Relaxed structures from a DFT study of cyclo[CH2CH2CH2CH2CH2CH] adsorbed on Si-terminated C49-TiSi2(021) (axes a < c < b)

They can include metastable forms and reference structures, such as a clean host or a free molecule. Learned potentials proposed many of the starting structures, and made any amorphous part.

A slab (C6H11Si60Ti30), relaxed in rev-vdW-DF2 with the first 50 atoms held:
107
Lattice="11.7086 0 0 -1.6479 11.592 0 0 0 27.5" pbc="T T F"
Si 1.822 2.099 6
Si 10.859 4.418 6
Si 8.188 6.736 6
Si 5.517 9.055 6
Si 2.845 11.373 6
Si 8.806 2.053 6.371
Si 6.135 4.371 6.371
Si 3.464 6.689 6.371
Si 0.793 9.008 6.371
Si 9.83 11.326 6.371
Ti 7.108 0.096 7.026
Ti 4.437 2.414 7.026
Ti 1.766 4.732 7.026
Ti -0.906 7.051 7.026
Ti 8.132 9.369 7.026
Ti 11.299 2.226 7.299
Ti 8.627 4.544 7.299
Ti 5.956 6.863 7.299
Ti 3.285 9.181 7.299
Ti 0.614 11.499 7.299
Si 9.6 0.269 7.954
Si 6.929 2.587 7.954
Si 4.258 4.906 7.954
Si 1.586 7.224 7.954
Si -1.085 9.543 7.954
Si 4.876 0.222 8.325
Si 2.205 2.541 8.325
Si -0.466 4.859 8.325
Si 8.571 7.177 8.325
Si 5.9 9.496 8.325
Si 0.732 0.844 9.162
Si 9.77 3.162 9.162
Si 7.098 5.481 9.162
Si 4.427 7.799 9.162
Si 1.756 10.117 9.162
Si 7.717 0.797 9.533
Si 5.045 3.115 9.533
Si 2.374 5.434 9.533
Si -0.297 7.752 9.533
Si 8.74 10.07 9.533
Ti 3.347 1.158 10.188
Ti 0.676 3.477 10.188
Ti 9.713 5.795 10.188
Ti 7.042 8.114 10.188
Ti 4.371 10.432 10.188
Ti 10.209 0.97 10.46
Ti 7.538 3.289 10.46
Ti 4.866 5.607 10.46
Ti 2.195 7.926 10.46
Ti -0.476 10.244 10.46
Si 5.846 1.337 11.13
Si 3.178 3.662 11.142
Si 0.501 5.976 11.13
Si 9.535 8.295 11.127
Si 6.87 10.607 11.127
Si 1.118 1.288 11.488
Si 10.178 3.636 11.509
Si 7.507 5.958 11.511
Si 4.842 8.271 11.511
Si 2.167 10.588 11.509
Si 8.706 1.94 12.321
Si 6.039 4.259 12.324
Si 3.367 6.578 12.324
Si 0.696 8.893 12.321
Si 9.727 11.207 12.33
Si 3.936 1.822 12.844
Si 1.25 4.154 12.844
Si 10.273 6.477 12.781
Si 7.617 8.776 12.801
Si 4.967 11.082 12.782
Ti 11.235 2.17 13.33
Ti 8.573 4.488 13.326
Ti 5.906 6.805 13.34
Ti 3.236 9.12 13.326
Ti 0.566 11.429 13.33
Ti 6.463 2.034 13.604
Ti 3.799 4.376 13.62
Ti 1.103 6.686 13.603
Ti 10.149 9.002 13.609
Ti 7.483 11.315 13.609
Si 4.828 0.063 14.323
Si 2.04 2.352 14.312
Si -0.618 4.789 14.323
Si 8.482 7.085 14.365
Si 5.82 9.395 14.365
Si 8.889 2.139 14.636
Si 6.239 4.454 14.637
Si 3.532 6.803 14.637
Si 0.866 9.101 14.636
Si 9.912 11.421 14.646
H 3.482 4.006 15.662
C 2.754 3.174 15.937
H 4.367 1.719 16.234
H 1.096 4.578 16.229
H 2.224 0.523 16.72
H 0.196 2.296 16.717
C 3.571 2.211 16.816
C 1.688 3.856 16.812
C 2.679 1.17 17.495
C 0.775 2.835 17.492
H 4.084 2.817 17.589
H 2.219 4.448 17.585
H 3.297 0.509 18.124
H 0.036 3.36 18.119
C 1.574 1.829 18.325
H 0.903 1.062 18.745
H 2.032 2.354 19.183

A slab (C6H11Si60Ti30), relaxed in rev-vdW-DF2 with the first 50 atoms held:
107
Lattice="11.7086 0 0 -1.6479 11.592 0 0 0 27.5" pbc="T T F"
Si 1.822 2.099 6
Si 10.859 4.418 6
Si 8.188 6.736 6
Si 5.517 9.055 6
Si 2.845 11.373 6
Si 8.806 2.053 6.371
Si 6.135 4.371 6.371
Si 3.464 6.689 6.371
Si 0.793 9.008 6.371
Si 9.83 11.326 6.371
Ti 7.108 0.096 7.026
Ti 4.437 2.414 7.026
Ti 1.766 4.732 7.026
Ti -0.906 7.051 7.026
Ti 8.132 9.369 7.026
Ti 11.299 2.226 7.299
Ti 8.627 4.544 7.299
Ti 5.956 6.863 7.299
Ti 3.285 9.181 7.299
Ti 0.614 11.499 7.299
Si 9.6 0.269 7.954
Si 6.929 2.587 7.954
Si 4.258 4.906 7.954
Si 1.586 7.224 7.954
Si -1.085 9.543 7.954
Si 4.876 0.222 8.325
Si 2.205 2.541 8.325
Si -0.466 4.859 8.325
Si 8.571 7.177 8.325
Si 5.9 9.496 8.325
Si 0.732 0.844 9.162
Si 9.77 3.162 9.162
Si 7.098 5.481 9.162
Si 4.427 7.799 9.162
Si 1.756 10.117 9.162
Si 7.717 0.797 9.533
Si 5.045 3.115 9.533
Si 2.374 5.434 9.533
Si -0.297 7.752 9.533
Si 8.74 10.07 9.533
Ti 3.347 1.158 10.188
Ti 0.676 3.477 10.188
Ti 9.713 5.795 10.188
Ti 7.042 8.114 10.188
Ti 4.371 10.432 10.188
Ti 10.209 0.97 10.46
Ti 7.538 3.289 10.46
Ti 4.866 5.607 10.46
Ti 2.195 7.926 10.46
Ti -0.476 10.244 10.46
Si 5.847 1.333 11.127
Si 3.175 3.655 11.13
Si 0.507 5.98 11.142
Si 9.538 8.294 11.13
Si 6.863 10.613 11.127
Si 1.144 1.315 11.509
Si 10.156 3.607 11.489
Si 7.507 5.954 11.509
Si 4.836 8.277 11.511
Si 2.171 10.59 11.511
Si 8.704 1.934 12.33
Si 6.035 4.259 12.321
Si 3.368 6.577 12.324
Si 0.696 8.897 12.324
Si 9.733 11.211 12.321
Si 3.943 1.809 12.781
Si 1.265 4.141 12.844
Si 10.287 6.472 12.844
Si 7.602 8.796 12.781
Si 4.946 11.095 12.801
Ti 11.252 2.156 13.33
Ti 8.565 4.488 13.331
Ti 5.903 6.806 13.327
Ti 3.235 9.124 13.339
Ti 0.565 11.439 13.326
Ti 6.46 2.041 13.609
Ti 3.793 4.352 13.603
Ti 1.127 6.696 13.621
Ti 10.141 9.004 13.604
Ti 7.478 11.32 13.609
Si 2.158 2.381 14.323
Si -0.629 4.67 14.314
Si 8.42 7.108 14.324
Si 4.797 0.122 14.364
Si 5.812 9.403 14.364
Si 8.889 2.147 14.646
Si 6.218 4.457 14.636
Si 3.568 6.773 14.637
Si 0.861 9.123 14.637
Si 9.904 11.42 14.636
H 0.802 6.339 15.66
C 0.087 5.497 15.937
H 1.72 4.062 16.224
H 10.12 6.879 16.24
H 11.303 2.839 16.723
H 9.254 4.585 16.735
C 0.921 4.543 16.81
C 10.726 6.165 16.82
C 0.047 3.491 17.495
C 9.831 5.131 17.505
H 1.432 5.156 17.58
H -0.455 6.763 17.589
H 0.678 2.838 18.119
H 9.09 5.646 18.137
C 10.648 4.136 18.333
H 9.99 3.361 18.757
H -0.603 4.666 19.188

A slab (C6H11Si60Ti30), relaxed in rev-vdW-DF2 with the first 50 atoms held:
107
Lattice="11.7086 0 0 -1.6479 11.592 0 0 0 27.5" pbc="T T F"
Si 1.822 2.099 6
Si 10.859 4.418 6
Si 8.188 6.736 6
Si 5.517 9.055 6
Si 2.845 11.373 6
Si 8.806 2.053 6.371
Si 6.135 4.371 6.371
Si 3.464 6.689 6.371
Si 0.793 9.008 6.371
Si 9.83 11.326 6.371
Ti 7.108 0.096 7.026
Ti 4.437 2.414 7.026
Ti 1.766 4.732 7.026
Ti -0.906 7.051 7.026
Ti 8.132 9.369 7.026
Ti 11.299 2.226 7.299
Ti 8.627 4.544 7.299
Ti 5.956 6.863 7.299
Ti 3.285 9.181 7.299
Ti 0.614 11.499 7.299
Si 9.6 0.269 7.954
Si 6.929 2.587 7.954
Si 4.258 4.906 7.954
Si 1.586 7.224 7.954
Si -1.085 9.543 7.954
Si 4.876 0.222 8.325
Si 2.205 2.541 8.325
Si -0.466 4.859 8.325
Si 8.571 7.177 8.325
Si 5.9 9.496 8.325
Si 0.732 0.844 9.162
Si 9.77 3.162 9.162
Si 7.098 5.481 9.162
Si 4.427 7.799 9.162
Si 1.756 10.117 9.162
Si 7.717 0.797 9.533
Si 5.045 3.115 9.533
Si 2.374 5.434 9.533
Si -0.297 7.752 9.533
Si 8.74 10.07 9.533
Ti 3.347 1.158 10.188
Ti 0.676 3.477 10.188
Ti 9.713 5.795 10.188
Ti 7.042 8.114 10.188
Ti 4.371 10.432 10.188
Ti 10.209 0.97 10.46
Ti 7.538 3.289 10.46
Ti 4.866 5.607 10.46
Ti 2.195 7.926 10.46
Ti -0.476 10.244 10.46
Si 5.845 1.336 11.13
Si 3.178 3.662 11.142
Si 0.5 5.976 11.13
Si 9.534 8.295 11.127
Si 6.871 10.607 11.127
Si 1.118 1.288 11.488
Si 10.177 3.637 11.508
Si 7.507 5.958 11.512
Si 4.843 8.271 11.512
Si 2.168 10.587 11.508
Si 8.706 1.941 12.321
Si 6.038 4.259 12.325
Si 3.367 6.577 12.325
Si 0.696 8.892 12.321
Si 9.728 11.209 12.335
Si 3.935 1.82 12.842
Si 1.248 4.153 12.842
Si 10.272 6.48 12.779
Si 7.617 8.776 12.801
Si 4.97 11.082 12.778
Ti 11.232 2.171 13.327
Ti 8.573 4.489 13.328
Ti 5.905 6.804 13.341
Ti 3.238 9.119 13.328
Ti 0.568 11.425 13.326
Ti 6.463 2.032 13.604
Ti 3.798 4.375 13.622
Ti 1.102 6.685 13.604
Ti 10.148 9.004 13.609
Ti 7.486 11.314 13.609
Si 4.832 0.06 14.319
Si 2.031 2.342 14.299
Si -0.62 4.792 14.319
Si 8.483 7.086 14.365
Si 5.821 9.396 14.365
Si 8.889 2.138 14.637
Si 6.236 4.452 14.639
Si 3.53 6.8 14.64
Si 0.866 9.101 14.637
Si 9.919 11.429 14.653
H 3.456 3.961 15.711
C 2.716 3.126 15.944
H 4.325 1.672 16.213
H 1.075 4.544 16.209
C 3.511 2.126 16.801
C 1.625 3.793 16.798
H 2.836 1.299 17.091
H 0.887 3.023 17.09
H 4.84 3.547 17.736
H 2.873 5.287 17.731
C 2.213 4.457 18.047
C 4.095 2.791 18.05
H 4.642 2.039 18.642
H 1.399 4.91 18.637
C 3.011 3.464 18.892
H 2.327 2.691 19.288
H 3.457 3.97 19.763

A slab (C6H11Si60Ti30), relaxed in rev-vdW-DF2 with the first 50 atoms held:
107
Lattice="11.7086 0 0 -1.6479 11.592 0 0 0 27.5" pbc="T T F"
Si 1.822 2.099 6
Si 10.859 4.418 6
Si 8.188 6.736 6
Si 5.517 9.055 6
Si 2.845 11.373 6
Si 8.806 2.053 6.371
Si 6.135 4.371 6.371
Si 3.464 6.689 6.371
Si 0.793 9.008 6.371
Si 9.83 11.326 6.371
Ti 7.108 0.096 7.026
Ti 4.437 2.414 7.026
Ti 1.766 4.732 7.026
Ti -0.906 7.051 7.026
Ti 8.132 9.369 7.026
Ti 11.299 2.226 7.299
Ti 8.627 4.544 7.299
Ti 5.956 6.863 7.299
Ti 3.285 9.181 7.299
Ti 0.614 11.499 7.299
Si 9.6 0.269 7.954
Si 6.929 2.587 7.954
Si 4.258 4.906 7.954
Si 1.586 7.224 7.954
Si -1.085 9.543 7.954
Si 4.876 0.222 8.325
Si 2.205 2.541 8.325
Si -0.466 4.859 8.325
Si 8.571 7.177 8.325
Si 5.9 9.496 8.325
Si 0.732 0.844 9.162
Si 9.77 3.162 9.162
Si 7.098 5.481 9.162
Si 4.427 7.799 9.162
Si 1.756 10.117 9.162
Si 7.717 0.797 9.533
Si 5.045 3.115 9.533
Si 2.374 5.434 9.533
Si -0.297 7.752 9.533
Si 8.74 10.07 9.533
Ti 3.347 1.158 10.188
Ti 0.676 3.477 10.188
Ti 9.713 5.795 10.188
Ti 7.042 8.114 10.188
Ti 4.371 10.432 10.188
Ti 10.209 0.97 10.46
Ti 7.538 3.289 10.46
Ti 4.866 5.607 10.46
Ti 2.195 7.926 10.46
Ti -0.476 10.244 10.46
Si 5.847 1.333 11.127
Si 3.175 3.655 11.13
Si 0.507 5.98 11.142
Si 9.538 8.294 11.13
Si 6.863 10.614 11.127
Si 1.145 1.314 11.508
Si 10.156 3.607 11.488
Si 7.506 5.955 11.508
Si 4.836 8.277 11.511
Si 2.171 10.589 11.511
Si 8.705 1.936 12.335
Si 6.035 4.259 12.321
Si 3.367 6.577 12.325
Si 0.695 8.896 12.325
Si 9.733 11.211 12.321
Si 3.947 1.808 12.778
Si 1.265 4.139 12.842
Si 10.286 6.472 12.841
Si 7.601 8.798 12.779
Si 4.946 11.095 12.801
Ti 11.254 2.153 13.329
Ti 8.562 4.49 13.329
Ti 5.902 6.807 13.327
Ti 3.234 9.123 13.341
Ti 0.567 11.438 13.327
Ti 6.462 2.041 13.609
Ti 3.793 4.351 13.604
Ti 1.127 6.694 13.621
Ti 10.14 9.004 13.604
Ti 7.477 11.322 13.609
Si 2.161 2.379 14.319
Si -0.636 4.665 14.303
Si 8.418 7.111 14.319
Si 4.798 0.123 14.365
Si 5.812 9.404 14.365
Si 6.218 4.457 14.637
Si 3.566 6.771 14.639
Si 0.86 9.12 14.639
Si 9.903 11.42 14.637
Si 8.895 2.154 14.654
H 0.799 6.301 15.688
C 0.062 5.466 15.934
H 1.673 4.014 16.206
H 10.126 6.881 16.199
C 0.872 4.484 16.798
C 10.692 6.147 16.794
H 0.201 3.665 17.121
H 9.964 5.379 17.118
H 2.22 5.926 17.669
H 0.245 7.667 17.663
C 1.482 5.179 18.018
C -0.405 6.842 18.014
H 2.041 4.442 18.617
H 10.502 7.307 18.61
C 0.416 5.874 18.866
H -0.257 5.112 19.299
H 0.881 6.404 19.712

A slab (C6H11Si60Ti30), relaxed in rev-vdW-DF2 with the first 50 atoms held:
107
Lattice="11.7086 0 0 -1.6479 11.592 0 0 0 27.5" pbc="T T F"
Si 1.822 2.099 6
Si 10.859 4.418 6
Si 8.188 6.736 6
Si 5.517 9.055 6
Si 2.845 11.373 6
Si 8.806 2.053 6.371
Si 6.135 4.371 6.371
Si 3.464 6.689 6.371
Si 0.793 9.008 6.371
Si 9.83 11.326 6.371
Ti 7.108 0.096 7.026
Ti 4.437 2.414 7.026
Ti 1.766 4.732 7.026
Ti -0.906 7.051 7.026
Ti 8.132 9.369 7.026
Ti 11.299 2.226 7.299
Ti 8.627 4.544 7.299
Ti 5.956 6.863 7.299
Ti 3.285 9.181 7.299
Ti 0.614 11.499 7.299
Si 9.6 0.269 7.954
Si 6.929 2.587 7.954
Si 4.258 4.906 7.954
Si 1.586 7.224 7.954
Si -1.085 9.543 7.954
Si 4.876 0.222 8.325
Si 2.205 2.541 8.325
Si -0.466 4.859 8.325
Si 8.571 7.177 8.325
Si 5.9 9.496 8.325
Si 0.732 0.844 9.162
Si 9.77 3.162 9.162
Si 7.098 5.481 9.162
Si 4.427 7.799 9.162
Si 1.756 10.117 9.162
Si 7.717 0.797 9.533
Si 5.045 3.115 9.533
Si 2.374 5.434 9.533
Si -0.297 7.752 9.533
Si 8.74 10.07 9.533
Ti 3.347 1.158 10.188
Ti 0.676 3.477 10.188
Ti 9.713 5.795 10.188
Ti 7.042 8.114 10.188
Ti 4.371 10.432 10.188
Ti 10.209 0.97 10.46
Ti 7.538 3.289 10.46
Ti 4.866 5.607 10.46
Ti 2.195 7.926 10.46
Ti -0.476 10.244 10.46
Si 5.846 1.337 11.13
Si 3.178 3.662 11.141
Si 0.5 5.976 11.13
Si 9.535 8.295 11.127
Si 6.871 10.607 11.127
Si 1.119 1.289 11.489
Si 10.178 3.637 11.508
Si 7.507 5.959 11.511
Si 4.843 8.271 11.511
Si 2.168 10.588 11.508
Si 8.707 1.941 12.321
Si 6.039 4.259 12.325
Si 3.367 6.579 12.325
Si 0.696 8.894 12.321
Si 9.729 11.21 12.335
Si 3.937 1.821 12.841
Si 1.249 4.154 12.841
Si 10.273 6.48 12.778
Si 7.617 8.777 12.801
Si 4.97 11.082 12.778
Ti 11.234 2.172 13.329
Ti 8.574 4.489 13.327
Ti 5.906 6.805 13.341
Ti 3.238 9.12 13.327
Ti 0.569 11.428 13.329
Ti 6.465 2.033 13.603
Ti 3.798 4.377 13.619
Ti 1.102 6.686 13.603
Ti 10.148 9.004 13.609
Ti 7.486 11.315 13.609
Si 4.832 0.061 14.319
Si 2.038 2.348 14.303
Si -0.619 4.793 14.319
Si 8.484 7.086 14.365
Si 5.822 9.397 14.365
Si 8.89 2.139 14.637
Si 6.238 4.454 14.638
Si 3.531 6.803 14.638
Si 0.866 9.102 14.637
Si 9.918 11.428 14.654
H 3.47 3.998 15.68
C 2.74 3.157 15.93
H 4.363 1.718 16.198
H 1.088 4.562 16.197
C 3.561 2.184 16.792
C 1.661 3.834 16.792
H 2.899 1.362 17.123
H 0.94 3.063 17.122
H 2.915 5.367 17.649
H 4.903 3.641 17.65
C 4.173 2.889 18.006
C 2.273 4.538 18.006
H 4.741 2.159 18.606
H 1.471 4.999 18.605
C 3.106 3.579 18.857
H 2.441 2.814 19.297
H 3.572 4.116 19.698
